Relaxed structures: amorphous SiO2/HfO2 with an oxide layer of 75% La and 25% Sr

Each slab has the added oxide between SiO2 below and HfO2 above. Learned potentials melted, quenched and relaxed it. DFT then relaxed only its middle, for up to 12 steps.

A slab (Hf24La6O107Si24Sr2), relaxed in r2SCAN:
163
Lattice="10.5 0 0 0 10.5 0 0 0 30" pbc="T T F"
O 0.8 4.905 5.509
O 2.121 7.28 5.493
O 3.674 9.359 5.799
O 4.831 1.484 5.903
O 0.813 2.128 5.855
O 10.127 7.461 5.864
O 3.021 3.514 5.97
Si 0.868 6.426 6.077
O 6.137 9.443 6.134
Si 1.425 3.586 6.258
O 0.05 10.174 6.268
Si 4.831 10.38 6.377
Si 3.241 7.932 6.465
O 5.405 4.219 6.643
O 4.287 6.705 6.65
Si 4.372 2.923 6.659
Si 9.913 8.779 6.818
O 6.742 6.724 6.886
Si 0.687 0.964 7.005
O 8.355 8.876 7.048
Si 6.857 8.357 7.13
Si 5.452 5.758 7.256
O 2.126 0.716 7.747
O 1.055 6.288 7.696
O 1.073 3.748 7.833
O 2.691 8.242 7.983
O 4.603 10.493 7.969
O 10.264 1.556 8.228
O 4.023 2.496 8.202
O 0.096 8.623 8.28
Si 3.498 0.993 8.6
Si 1.317 7.613 8.586
O 6.269 8.581 8.616
O 5.309 5.519 8.863
Si 0.381 2.865 8.988
O 9.541 3.667 9.446
O 6.86 3.546 9.962
Si 5.495 4.428 10.098
O 3.407 0.793 10.168
O 1.476 2.972 10.186
O 1.264 7.577 10.191
Si 6.518 8.841 10.226
O 7.637 10.038 10.292
O 4.158 3.479 10.376
Si 8.407 3.307 10.572
O 10.341 9.946 10.811
O 8.782 1.742 10.901
O 5.044 9.288 10.866
Si 8.876 0.143 11.143
Si 2.717 3.369 11.128
O 7.078 7.675 11.179
Si 0.914 8.767 11.303
Si 3.787 10.201 11.321
O 5.477 5.253 11.516
O 2.39 9.427 11.585
O 8.611 4.299 11.794
O 2.824 4.766 12.05
O 2.479 2.304 12.357
La 8.703 6.487 12.354
O 0.196 7.986 12.511
O 4.342 0.55 12.616
Si 4.395 4.833 12.659
O 8.654 10.369 12.738
O 4.682 3.289 13.21
Si 3.759 1.911 13.315
O 7.949 2.227 13.829
O 4.532 5.862 13.876
Si 8.362 0.666 14.144
Sr 5.994 8.321 14.163
O 8.306 7.347 14.37
O 2.46 8.924 14.389
Sr 1.123 3.946 14.452
O 9.296 4.494 14.652
O 3.322 1.734 14.819
Si 8.041 3.501 14.834
La 0.077 8.757 14.841
O 7.049 10.458 14.795
O 6.728 4.444 14.888
O 9.687 0.581 15.065
Hf 4.99 5.075 15.709
O 0.645 6.452 15.712
Si 3.018 8.961 15.86
O 2.9 4.674 15.969
O 4.45 9.716 16.188
O 5.953 6.716 16.289
O 8.147 2.838 16.355
La 8.584 6.165 16.433
O 3.281 7.452 16.491
O 0.797 2.599 16.56
La 6.269 1.014 16.714
O 5.101 3.273 16.813
O 1.755 9.539 16.783
O 9.271 8.315 16.883
La 2.785 1.782 17.029
Hf 1.944 6.014 17.105
Hf 9.624 1.831 17.328
O 8.316 0.343 17.428
La 5.113 8.088 18.064
O 0.218 5.579 18.258
O 3.766 5.27 18.45
Hf 8.733 9.171 18.546
O 0.091 0.218 18.588
O 6.739 5.126 18.561
O 6.531 9.879 18.703
Hf 5.283 3.735 18.781
O 3.213 10.377 18.764
Hf 1.531 9.226 18.854
O 2.432 7.402 19.034
O 7.644 7.536 19.043
O 6.533 2.17 19.054
O 3.827 2.395 19.118
O 9.437 2.457 19.207
O 10.338 8.138 19.492
Hf 10.433 6.187 20.069
Hf 6.785 0.64 20.198
Hf 6.877 6.135 20.22
O 5.096 7.257 20.224
Hf 3.465 6.065 20.256
Hf 3.211 1.021 20.413
Hf 10.405 1.271 20.408
O 1.582 2.164 20.394
O 8.634 10.351 20.597
O 5.121 4.715 20.685
O 1.611 5.317 20.744
O 8.706 5.355 20.697
O 1.579 10.094 20.729
O 5.035 0.08 20.836
O 3.359 3.096 22.318
O 6.856 3.097 22.32
O 10.358 3.092 22.322
O 3.358 8.344 22.334
O 6.856 8.345 22.334
O 10.357 8.341 22.332
O 3.358 0.37 22.521
O 6.861 0.37 22.523
O 10.359 0.364 22.526
O 3.358 5.622 22.518
O 6.863 5.622 22.523
O 10.36 5.62 22.519
Hf 1.609 4.507 22.803
Hf 5.109 4.51 22.803
Hf 8.611 4.508 22.807
Hf 1.61 9.755 22.817
Hf 5.109 9.757 22.817
Hf 8.607 9.755 22.819
Hf 3.36 1.846 23.903
Hf 6.859 1.845 23.904
Hf 10.36 1.841 23.905
Hf 3.359 7.089 23.913
Hf 6.861 7.091 23.915
Hf 10.361 7.088 23.913
O 1.609 0.697 24.335
O 5.109 0.699 24.334
O 8.609 0.696 24.339
O 1.612 3.136 24.274
O 5.105 3.138 24.274
O 8.605 3.134 24.276
O 1.608 5.942 24.334
O 5.109 5.943 24.333
O 8.614 5.941 24.337
O 1.609 8.383 24.289
O 5.108 8.383 24.289
O 8.604 8.382 24.29

A slab (Hf24La6O107Si24Sr2), relaxed in r2SCAN:
163
Lattice="10.5 0 0 0 10.5 0 0 0 29" pbc="T T F"
O 8.537 1.519 5.013
O 7.627 9.33 5.05
O 7.318 6.586 5.115
O 9.685 7.836 5.245
O 8.149 4.062 5.288
O 0.241 3.421 5.356
O 1.026 5.926 5.52
Si 7.677 0.293 5.744
Si 9.214 2.897 5.673
O 5.529 4.662 5.66
Si 8.112 7.9 5.68
Si 7.079 5.138 5.85
O 2.837 4.144 5.907
Si 0.442 7.311 6.098
O 6.146 0.677 6.178
Si 1.261 4.443 6.157
O 1.574 8.473 6.364
Si 4.309 4.074 6.586
O 4.557 2.524 6.898
O 8.451 0.153 7.162
O 9.367 2.627 7.27
O 7.882 7.853 7.301
O 7.405 5.312 7.442
Si 5.653 1.527 7.497
O 10.353 6.924 7.549
O 3.285 7.091 7.662
Si 2.449 8.462 7.748
O 0.984 4.418 7.777
Si 8.473 1.536 8.03
O 4.376 4.827 8.021
O 7.002 2.208 8.1
O 3.362 9.729 8.095
Si 7.291 6.694 8.29
O 5.745 7.101 8.438
Si 4.351 6.326 8.596
O 5.037 0.946 8.882
O 1.456 8.292 9.015
Si 0.126 7.379 9.1
Si 0.897 4.516 9.415
Si 3.891 10.411 9.443
O 8.906 1.309 9.547
O 0.247 5.943 9.831
O 7.88 6.506 9.78
O 9.599 8.296 9.944
O 0.041 3.267 9.956
O 2.597 0.61 10.083
O 4.075 6.315 10.164
O 2.279 4.516 10.256
O 4.581 9.438 10.479
O 7.09 8.888 10.573
Si 9.841 2.033 10.72
Si 8.259 7.809 10.748
La 6.642 2.417 10.942
Si 3.17 5.492 11.224
O 0.324 0.906 11.287
Si 1.772 0.216 11.437
Si 5.861 9.435 11.533
O 1.568 9.13 11.674
O 8.78 2.429 11.831
O 6.276 0.481 11.864
O 4.045 4.533 12.151
O 2.491 6.621 12.153
O 8.45 7.548 12.312
O 2.596 0.904 12.613
O 6.421 3.705 12.679
Si 1.658 7.909 12.759
O 5.458 8.607 12.807
O 0.282 7.143 13.142
Si 4.973 3.89 13.366
O 4.283 2.443 13.699
Si 9.356 7.754 13.695
Si 2.695 2.027 13.811
O 1.767 3.322 13.841
Sr 8.463 0.888 13.957
O 2.327 8.445 14.109
O 9.702 9.263 14.159
O 5.096 4.874 14.609
La 4.616 9.615 14.77
Sr 3.117 6.112 14.933
O 8.705 6.929 14.915
O 2.297 1.116 15.101
O 7.113 2.532 15.247
O 6.747 10.325 15.172
La 7.476 4.786 15.295
La 0.987 9.86 15.852
La 0.981 3.119 16.137
O 9.967 0.99 16.226
O 4.075 7.876 16.223
O 9.425 4.157 16.285
O 4.593 0.794 16.435
Hf 6.529 1.223 16.559
O 2.642 4.751 16.76
La 8.702 7.773 17.415
O 7.51 5.675 17.64
O 7.662 10.136 17.734
O 2.562 9.684 17.888
O 2.596 2.396 18.044
O 7.842 2.428 17.968
O 10.373 9.522 18.021
O 5.237 2.587 18.083
O 10.23 6.023 18.122
O 4.805 6.001 18.169
Hf 3.989 7.935 18.202
Hf 9.234 0.851 18.313
O 10.419 2.641 18.29
Hf 3.793 4.173 18.275
Hf 9.057 4.313 18.326
O 5.152 9.572 18.284
Hf 3.855 0.777 18.405
O 2.286 7.554 19.222
O 7.507 7.8 19.351
Hf 6.348 6.017 19.547
O 2.316 4.425 19.614
Hf 1.201 9.469 19.59
Hf 1.32 2.512 19.721
Hf 6.554 2.571 19.687
Hf 0.955 6.083 19.702
Hf 6.606 9.627 19.658
O 7.615 4.337 19.813
O 2.397 0.72 19.919
O 7.736 0.828 19.942
O 10.411 0.737 20.034
O 5.142 0.87 20.067
O 5.087 4.261 20.082
O 10.312 4.316 20.135
O 5.086 7.749 20.088
O 10.453 7.842 20.187
O 6.268 9.556 21.75
O 1.023 2.541 21.772
O 6.27 2.546 21.751
O 1.021 6.045 21.775
O 6.268 6.05 21.754
O 1.022 9.547 21.773
O 3.741 2.548 21.955
O 8.995 2.542 21.959
O 3.739 6.049 21.951
O 8.996 6.046 21.962
O 3.739 9.549 21.953
O 8.995 9.545 21.957
Hf 4.858 0.799 22.234
Hf 4.857 4.299 22.235
Hf 4.856 7.8 22.233
Hf 10.113 0.794 22.254
Hf 10.11 4.294 22.256
Hf 10.111 7.797 22.256
Hf 7.518 2.544 23.34
Hf 7.518 6.047 23.341
Hf 7.519 9.547 23.338
Hf 2.277 2.545 23.354
Hf 2.278 6.046 23.354
Hf 2.277 9.547 23.355
O 0.982 0.798 23.731
O 6.226 0.803 23.71
O 0.981 4.296 23.731
O 6.225 4.301 23.708
O 0.982 7.798 23.731
O 6.226 7.806 23.704
O 3.426 0.795 23.771
O 8.668 0.793 23.773
O 3.425 4.298 23.769
O 8.665 4.294 23.772
O 3.426 7.796 23.77
O 8.666 7.797 23.774

A slab (Hf24La6O107Si24Sr2), relaxed in r2SCAN:
163
Lattice="10.5 0 0 0 10.5 0 0 0 29" pbc="T T F"
O 0.289 7.352 5.074
O 8.168 8.371 5.073
O 7.539 0.433 5.233
O 5.524 9.154 5.204
O 8.546 5.795 5.282
O 2.95 8.216 5.279
O 7.878 3.098 5.608
Si 9.219 7.242 5.607
Si 7.068 9.426 5.674
O 3.415 0.221 5.935
Si 4.06 9.236 5.934
O 9.895 1.526 6.001
O 10.325 4.081 5.979
Si 1.636 7.568 6
Si 8.265 1.59 6.11
O 1.94 2.366 6.128
Si 8.732 4.411 6.101
Si 0.412 2.685 6.544
O 2.099 6.208 6.773
Si 2.875 1.327 6.979
O 9.375 7.399 7.224
O 1.203 8.597 7.19
O 7.112 9.356 7.306
O 4.313 8.902 7.485
O 4.19 2.051 7.624
O 8.316 4.594 7.645
O 7.849 1.303 7.688
O 9.588 9.929 7.938
Si 10.303 8.498 7.988
O 1.874 0.763 8.168
O 0.317 2.795 8.173
O 5.764 4.244 8.174
O 3.12 4.274 8.198
Si 2.657 5.803 8.248
Si 8.041 10.284 8.274
Si 4.426 3.384 8.527
Si 7.157 4.829 8.711
O 3.954 6.67 8.704
Si 3.957 8.257 8.947
Si 0.982 1.692 9.213
O 1.519 6.002 9.386
O 7.28 6.253 9.41
O 10.463 8.101 9.551
O 2.509 8.464 9.743
O 7.655 10.308 9.853
O 10.469 0.764 9.996
O 7.462 3.803 9.97
O 5.065 8.622 10.042
O 4.794 3.012 10.078
Si 1.332 7.393 10.189
O 1.94 2.396 10.368
Si 6.175 3.33 10.895
Si 7.259 0.447 11.325
La 8.266 5.824 11.39
O 6.78 1.968 11.48
Si 5.276 8.759 11.633
O 0.907 7.286 11.704
La 10.472 9.827 11.675
O 5.978 10.167 11.879
Si 2.086 2.084 11.98
O 6.026 4.497 11.983
O 3.006 0.728 12.202
O 6.356 7.634 12.155
O 8.507 0.316 12.327
O 3.934 8.753 12.532
O 0.653 1.664 12.602
O 2.722 3.36 12.755
O 8.894 7.926 12.809
O 8.437 4.156 12.942
Si 3.051 9.968 13.259
Si 7.401 7.807 13.44
O 1.546 9.377 13.468
La 9.203 2.19 13.716
O 2.424 5.811 13.897
Si 3.048 4.338 14.048
Hf 6.593 4.323 14.034
O 7.335 6.364 14.172
La 0.696 7.215 14.178
O 4.627 4.311 14.377
O 6.851 8.988 14.408
O 7.03 2.475 14.686
O 3.682 10.286 14.695
O 10.036 5.347 15.187
O 2.322 3.658 15.373
O 9.221 0.208 15.508
O 0.124 2.361 16
O 7.127 4.67 15.997
O 9.245 7.938 15.989
Sr 4.462 8.379 16.004
Hf 7.8 9.31 16.078
Sr 2.992 1.434 16.289
Hf 0.762 4.387 16.443
Hf 8.46 6.074 16.358
Si 10.2 0.915 16.627
O 1.532 6.413 16.688
O 6.703 7.467 16.79
La 7.019 2.604 17.028
O 0.972 0.071 17.145
O 6.505 10.373 17.189
O 9.413 4.466 17.526
O 9.098 1.181 17.808
O 3.743 9.962 17.758
O 5.741 4.62 18.228
O 4.095 6.889 18.185
O 1.704 4.442 18.318
Hf 2.217 6.456 18.491
O 8.419 6.576 18.464
Hf 6.145 6.711 18.605
O 5.371 1.949 18.75
O 2.253 1.748 18.792
O 1.393 8.238 19.035
Hf 2.143 10.204 18.985
Hf 5.482 10.346 19.046
O 6.187 8.492 19.383
O 7.746 3.047 19.464
Hf 8.996 4.742 19.471
Hf 9.022 1.467 19.779
Hf 5.595 3.621 19.847
La 9.663 8.136 19.838
Hf 1.898 3.229 19.931
O 10.358 3.121 19.96
O 0.094 0.066 20.122
O 7.359 0.339 20.143
O 0.097 5.862 20.135
O 3.669 4.316 20.218
O 7.079 5.396 20.239
O 3.732 10.447 20.229
O 1.951 1.676 21.839
O 5.447 1.673 21.837
O 8.951 1.671 21.837
O 1.944 6.924 21.833
O 5.45 6.922 21.835
O 8.953 6.921 21.835
O 1.949 4.398 22.028
O 5.451 4.396 22.029
O 8.95 4.393 22.024
O 1.95 9.65 22.03
O 5.45 9.646 22.027
O 8.95 9.646 22.026
Hf 0.201 0.266 22.32
Hf 3.701 0.267 22.321
Hf 7.201 0.264 22.319
Hf 0.199 5.515 22.317
Hf 3.7 5.514 22.317
Hf 7.202 5.513 22.317
Hf 1.949 2.93 23.422
Hf 5.45 2.928 23.42
Hf 8.95 2.929 23.419
Hf 1.948 8.178 23.418
Hf 5.449 8.179 23.417
Hf 8.95 8.178 23.418
O 0.2 1.638 23.793
O 3.701 1.639 23.794
O 7.199 1.637 23.789
O 0.198 4.08 23.846
O 3.699 4.08 23.846
O 7.201 4.079 23.847
O 0.199 6.887 23.791
O 3.696 6.888 23.784
O 7.202 6.887 23.787
O 0.199 9.329 23.847
O 3.7 9.329 23.847
O 7.199 9.328 23.846

A slab (Hf24La6O107Si24Sr2), relaxed in r2SCAN:
163
Lattice="10.5 0 0 0 10.5 0 0 0 29" pbc="T T F"
O 8.62 4.161 5.014
O 5.714 4.137 5.206
O 0.747 5.16 5.172
O 2.702 7.331 5.299
O 5.277 7.773 5.486
O 3.892 2.138 5.634
O 7.341 6.293 5.623
Si 7.195 4.681 5.684
Si 10.064 4.243 5.833
O 3.81 9.864 5.811
O 3.202 4.806 5.922
Si 2.022 5.938 5.888
Si 4.367 3.67 6.056
Si 3.845 8.242 6.053
O 0.061 2.708 6.182
Si 6.628 7.547 6.339
O 7.486 8.92 6.272
O 9.301 0.423 6.452
Si 3.911 0.792 6.592
Si 8.727 9.537 7.103
O 7.202 4.192 7.222
O 9.757 8.275 7.185
Si 9.943 1.676 7.307
O 9.688 4.899 7.285
O 1.394 6.51 7.271
O 2.667 0.768 7.602
O 5.21 1.019 7.588
O 4.679 3.568 7.646
O 3.847 7.892 7.657
O 6.277 7.185 7.906
Si 0.535 7.675 7.992
Si 8.517 4.153 8.142
O 1.433 8.998 8.235
O 8.979 2.593 8.258
O 0.371 0.977 8.438
Si 1.675 0.043 8.639
Si 5.148 2.332 8.574
O 8.257 10.079 8.553
Si 4.896 7.31 8.764
O 6.542 2.426 9.397
O 4.258 5.934 9.367
O 0.139 7.094 9.411
O 8.631 4.827 9.536
La 0.448 4.988 9.672
O 4.024 2.29 9.775
O 5.112 8.262 10.06
Si 8.496 9.82 10.135
O 2.001 0.046 10.231
O 7.987 8.316 10.47
O 10.02 9.975 10.584
O 7.653 0.475 10.899
Si 7.033 1.956 10.895
Si 3.863 5.48 10.887
O 2.374 4.929 11.036
Si 4.349 2.675 11.331
O 4.852 4.258 11.379
Si 0.917 10.133 11.404
O 7.97 3.067 11.542
O 7.7 5.808 11.69
Si 4.925 8.169 11.704
O 5.677 1.849 11.817
O 10.128 4.545 11.812
Si 7.847 7.426 11.809
O 4.216 6.676 11.929
Si 8.559 4.452 12.186
O 1.173 8.82 12.283
O 3.231 2.426 12.412
O 4.253 9.369 12.404
O 0.794 0.889 12.454
O 6.395 7.847 12.467
O 9 7.784 12.846
La 1.372 3.671 13.112
Sr 5.945 5.347 13.614
O 8.27 4.452 13.764
Hf 0.178 8.016 13.844
Sr 4.18 0.608 13.928
Si 0.473 0.857 14.102
O 1.224 6.301 14.093
O 10.147 2.229 14.304
O 10.328 9.947 14.55
O 1.894 1.099 14.861
O 1.779 4.011 15.301
O 6.213 0.301 15.514
O 4.207 5.388 15.495
O 9.45 7.585 15.478
La 7.251 8.795 15.612
O 4.296 2.251 15.77
Hf 2.274 5.973 15.76
O 2.672 8.008 15.764
O 6.347 6.665 15.901
La 9.173 3.712 15.984
O 6.445 4.003 15.985
Hf 2.422 2.457 16.463
Si 5.554 5.342 16.466
Hf 6.141 2.006 16.604
O 8.159 1.944 16.926
O 0.944 6.067 17.267
O 0.537 2.722 17.423
Hf 9.807 7.253 17.365
Hf 2.753 8.926 17.455
O 8.608 5.517 17.631
O 2.6 0.55 17.651
O 8.403 8.935 17.653
O 2.936 3.631 17.972
O 5.166 5.188 18.001
O 0.802 8.672 17.954
O 4.743 9.435 18.012
La 10.133 0.569 18.102
O 5.387 2.087 18.491
O 3.304 7.407 18.703
Hf 3.983 0.707 19.17
Hf 4.506 3.872 19.42
Hf 1.244 3.268 19.48
O 9.401 7.162 19.48
Hf 8.151 5.468 19.554
O 6.722 7.154 19.587
Hf 4.957 8.213 19.664
Hf 8.112 8.787 19.698
O 0.239 1.717 19.789
La 1.338 6.913 19.861
O 3.082 2.217 19.971
O 10.119 4.689 20.046
O 6.464 4.489 20.131
O 3.236 9.64 20.142
O 6.329 9.756 20.11
O 9.686 9.844 20.113
O 2.845 4.879 20.183
O 1.206 3.245 21.783
O 8.213 3.245 21.783
O 4.705 3.25 21.78
O 1.21 8.494 21.791
O 4.709 8.499 21.788
O 8.218 8.494 21.791
O 1.205 0.522 21.986
O 4.707 0.524 21.98
O 8.21 0.521 21.985
O 1.208 5.773 21.984
O 4.71 5.777 21.976
O 8.21 5.774 21.98
Hf 2.959 4.662 22.264
Hf 6.458 4.663 22.264
Hf 9.959 4.66 22.268
Hf 2.956 9.911 22.273
Hf 6.457 9.912 22.272
Hf 9.959 9.909 22.277
Hf 1.206 2 23.371
Hf 4.706 2 23.365
Hf 8.208 1.998 23.369
Hf 1.209 7.245 23.375
Hf 4.711 7.247 23.37
Hf 8.212 7.244 23.374
O 2.956 3.295 23.739
O 6.455 3.294 23.735
O 9.957 3.293 23.744
O 2.958 8.543 23.747
O 6.46 8.543 23.744
O 2.957 0.854 23.795
O 6.455 0.854 23.793
O 9.956 0.852 23.799
O 2.963 6.1 23.792
O 6.459 6.1 23.791
O 9.958 6.099 23.796
O 9.962 8.541 23.753

A slab (Hf24La6O107Si24Sr2), relaxed in r2SCAN:
163
Lattice="10.5 0 0 0 10.5 0 0 0 29" pbc="T T F"
O 6.755 5.609 5.261
O 3.919 6.022 5.251
O 9.316 6.219 5.268
O 10.026 8.776 5.267
O 8.464 3.611 5.435
O 1.366 6.71 5.434
O 8.96 0.891 5.65
Si 8.218 5.173 5.834
Si 10.4 7.28 5.835
O 2.693 2.35 5.948
Si 5.292 5.45 5.934
O 5.055 3.831 6.002
O 0.951 0.298 6.115
Si 9.948 10.167 6.118
Si 2.692 6.386 6.285
Si 8.991 2.382 6.354
O 4.995 1.237 6.642
Si 4.161 2.634 6.62
O 0.071 2.704 6.627
Si 1.38 1.749 6.713
O 3.12 7.67 7.179
O 5.401 6.365 7.301
O 5.299 9.043 7.254
O 2.547 5.173 7.378
O 8.339 5.241 7.453
O 10.437 7.407 7.466
O 9.418 9.768 7.616
O 8.08 2.36 7.708
Si 5.199 0.071 7.768
Si 4.609 7.704 7.837
O 3.86 3.095 8.142
O 1.715 1.569 8.277
O 6.625 0.3 8.476
Si 9.597 8.398 8.466
O 3.906 0.121 8.747
Si 3.162 4.442 8.706
O 8.208 7.57 8.735
Si 8.342 5.941 8.894
Si 7.555 1.514 8.966
Si 2.506 0.627 9.382
O 4.996 7.626 9.425
O 4.381 5.138 9.474
O 6.935 5.595 9.614
O 8.801 0.845 9.704
O 2.013 4.555 9.833
O 1.792 9.715 9.803
O 9.484 5.432 9.898
O 6.689 2.456 9.957
Si 5.493 6.154 9.976
O 9.953 8.941 9.967
O 2.387 7.185 10.67
O 2.806 1.412 10.785
Si 9.091 10.159 10.761
Si 2.101 5.61 11.093
Si 2.074 8.764 11.127
O 9.785 3.157 11.269
Si 9.733 4.766 11.396
O 7.895 9.357 11.406
Si 6.252 2.276 11.517
O 5.438 6.256 11.596
O 5.273 0.96 11.674
O 3.435 9.546 11.719
O 0.66 5.475 11.803
O 9.822 0.544 11.955
Si 3.653 0.704 12.019
O 5.422 3.594 11.952
O 3.205 5.12 12.172
Sr 5.745 8.78 12.247
O 7.615 2.016 12.359
Si 9.279 2.056 12.376
O 1.054 8.64 12.351
Si 4.814 5.003 12.502
O 8.739 5.259 12.549
La 9.213 7.625 12.788
O 3.413 1.028 13.536
O 9.773 2.414 13.849
O 7.267 7.958 13.785
O 5.07 5.246 14.027
O 10.443 6.865 14.491
La 2.06 7.865 14.547
O 4.644 8.678 14.56
La 9.218 4.869 15.178
La 9.285 0.859 15.607
Hf 6.348 8.07 15.576
La 4.031 0.364 15.803
O 7.963 2.686 15.921
O 1.88 9.715 15.932
O 7.803 6.368 15.971
O 7.728 9.675 15.989
La 4.199 4.832 16.094
O 2.274 6.16 16.075
O 3.092 2.691 16.492
O 5.493 6.685 16.892
O 5.415 9.331 17.041
O 0.516 1.077 17.687
O 5.852 1.31 17.706
O 5.942 4.234 17.75
O 8.638 4.495 17.652
O 8.475 0.97 17.802
O 0.831 4.32 17.829
O 0.125 7.979 17.828
Hf 7.412 2.76 17.851
Hf 7.243 6.017 17.912
Hf 1.527 9.611 17.947
Hf 1.695 6.347 18.012
Hf 7.114 9.954 18.009
Hf 1.952 2.556 18.094
O 3.097 0.45 18.297
O 7.611 7.992 18.279
O 2.649 8.071 18.31
O 3.406 5.427 18.521
Sr 4.779 7.903 19.025
Hf 4.717 1.125 19.393
O 3.457 2.801 19.408
Hf 9.903 4.448 19.377
Hf 9.79 1.007 19.452
O 8.69 2.773 19.512
Hf 4.806 4.394 19.486
O 8.686 6.111 19.531
Hf 9.453 7.981 19.469
O 8.607 9.828 19.63
O 6.008 5.998 19.801
O 0.723 6.164 19.84
O 0.672 9.821 19.823
O 5.862 9.97 19.768
O 0.711 2.658 19.878
O 6.006 2.706 19.891
O 4.776 0.973 21.527
O 10.026 0.979 21.524
O 4.779 4.474 21.527
O 10.029 4.48 21.526
O 4.781 7.979 21.53
O 10.033 7.972 21.527
O 2.051 0.973 21.72
O 7.3 0.975 21.723
O 2.054 4.474 21.722
O 7.304 4.475 21.721
O 2.059 7.973 21.721
O 7.306 7.972 21.723
Hf 0.937 2.724 22.008
Hf 6.186 2.725 22.011
Hf 0.939 6.225 22.011
Hf 6.19 6.224 22.011
Hf 0.939 9.722 22.007
Hf 6.187 9.723 22.012
Hf 3.522 0.972 23.109
Hf 8.771 0.974 23.108
Hf 3.522 4.471 23.111
Hf 8.774 4.474 23.11
Hf 3.525 7.973 23.112
Hf 8.776 7.973 23.111
O 2.373 2.721 23.537
O 4.813 2.723 23.479
O 7.623 2.726 23.538
O 10.064 2.726 23.477
O 2.375 6.224 23.541
O 4.816 6.221 23.48
O 7.626 6.223 23.54
O 10.067 6.224 23.483
O 2.374 9.722 23.536
O 4.816 9.725 23.485
O 7.625 9.722 23.537
O 10.066 9.726 23.475

A slab (Hf24La6O107Si24Sr2), relaxed in r2SCAN:
163
Lattice="10.5 0 0 0 10.5 0 0 0 29" pbc="T T F"
O 10.09 9.16 5.044
O 9.346 1.275 5.128
O 10.116 6.56 5.113
O 9.196 4.045 5.26
O 2.081 8.043 5.353
Si 0.441 7.893 5.625
O 7.469 5.895 5.794
Si 9.2 10.285 5.82
Si 9.087 5.543 5.905
O 4.703 9.292 5.944
O 7.614 9.796 5.916
Si 9.341 2.633 6.049
O 5.853 1.203 6.11
O 4.55 5.86 6.1
Si 3.198 8.731 6.426
Si 6.062 10.117 6.455
O 5.995 3.833 6.571
Si 6.083 5.442 6.567
O 8.076 2.392 7.028
O 0.166 2.857 6.951
O 2.293 9.936 7.02
Si 6.465 2.39 7.053
O 10.027 10.475 7.225
Si 3.392 6.002 7.302
O 0.282 7.858 7.267
O 1.754 5.787 7.368
O 9.614 5.577 7.481
O 3.493 7.612 7.578
Si 1.002 10.329 7.919
O 6.267 6.156 8.01
Si 0.398 6.431 8.077
O 6.15 9.936 8.072
O 3.85 4.76 8.271
O 1.461 1.271 8.501
Si 0.568 2.601 8.493
O 6.029 2.026 8.571
O 1.448 3.818 9.053
Si 6.272 0.559 9.242
O 0.799 9.454 9.286
O 9.75 2.323 9.379
Si 2.923 4.234 9.567
Si 6.41 6.071 9.611
O 0.895 6.871 9.555
O 7.784 0.469 9.822
O 3.189 8.841 9.944
O 7.096 4.673 9.999
Si 1.638 8.313 10.062
O 5.071 0.295 10.269
O 7.114 7.333 10.447
Si 8.888 1.482 10.471
O 3.604 3.064 10.501
O 5.02 6.28 10.499
O 2.593 5.133 10.968
Si 4.059 9.763 10.997
O 7.969 2.57 11.25
Si 7.939 4.192 11.31
O 9.344 4.902 11.404
Si 5.814 7.354 11.495
O 9.782 0.828 11.614
O 1.401 8.178 11.629
O 5.076 8.741 11.768
Si 3.213 3.876 11.903
O 3.201 0.002 12.127
La 0.298 6.249 12.472
O 7.146 4.32 12.728
La 0.863 10.175 12.728
O 2.038 3.299 12.832
O 4.491 4.254 12.773
O 6.142 6.826 12.966
O 9.543 8.225 13.04
Si 5.837 3.848 13.601
Sr 8.544 2.068 13.867
O 5.923 2.316 13.992
Sr 4.258 0.399 14.335
Si 1.473 3.098 14.426
O 10.437 3.617 14.412
O 9.825 0.077 14.532
O 1.027 6.396 14.641
Si 6.139 6.538 14.559
Hf 8.649 8.872 14.622
O 1.696 1.475 14.732
O 5.967 4.929 14.835
O 6.962 10.133 14.925
O 7.588 7.053 15.133
O 2.202 9.393 15.12
O 2.455 3.886 15.445
O 4.983 7.289 15.389
La 2.625 7.206 15.974
O 10.008 8.461 15.953
Hf 0.665 10.216 16.046
La 9.811 5.748 16.16
O 8.383 1.9 16.357
Hf 6.763 0.649 16.655
O 5.214 2.084 16.848
La 2.829 2.775 17.411
O 5.132 9.97 17.363
O 0.665 1.263 17.466
La 6.444 7.784 17.482
O 0.357 3.881 17.616
O 7.895 9.716 17.59
O 1.036 6.413 17.678
O 7.962 4.166 17.799
O 8.442 6.685 17.84
O 4.496 4.654 17.91
O 1.118 9.259 17.857
Hf 9.402 2.519 18.013
Hf 6.154 3.373 18.086
O 4.2 7.681 18.486
O 7.219 1.567 18.657
O 2.98 0.801 18.921
Hf 4.277 9.66 19.147
Hf 0.855 7.723 19.248
Hf 1.082 0.208 19.316
Hf 0.895 4.841 19.376
Hf 8.156 5.518 19.438
O 9.707 1.139 19.485
Hf 4.318 5.822 19.526
O 6.298 6.378 19.455
Hf 8.075 10.369 19.465
O 2.497 3.699 19.748
O 9.567 3.813 19.845
O 2.337 6.355 19.812
O 6.208 9.328 19.83
O 6.092 3.8 19.947
O 9.984 6.36 19.867
O 9.81 9.109 19.86
O 2.387 9.043 19.957
O 0.877 5.026 21.527
O 4.393 5.023 21.529
O 7.881 5.029 21.53
O 0.882 10.279 21.53
O 4.394 10.274 21.535
O 7.893 10.278 21.532
O 0.882 2.503 21.721
O 4.385 2.497 21.719
O 7.883 2.502 21.723
O 0.888 7.753 21.717
O 4.39 7.75 21.722
O 7.889 7.751 21.727
Hf 2.634 3.616 22.008
Hf 6.134 3.62 22.013
Hf 9.632 3.621 22.011
Hf 2.639 8.869 22.014
Hf 6.141 8.869 22.016
Hf 9.638 8.873 22.014
Hf 0.883 1.036 23.112
Hf 4.386 1.035 23.114
Hf 7.886 1.035 23.114
Hf 0.885 6.286 23.107
Hf 4.388 6.283 23.111
Hf 7.887 6.283 23.115
O 2.635 2.185 23.539
O 6.131 2.186 23.543
O 9.633 2.187 23.541
O 2.635 4.993 23.473
O 6.136 4.994 23.487
O 9.632 4.995 23.483
O 2.636 7.433 23.539
O 6.136 7.435 23.544
O 9.641 7.436 23.541
O 2.636 10.244 23.481
O 6.142 10.245 23.485
O 9.639 10.245 23.488
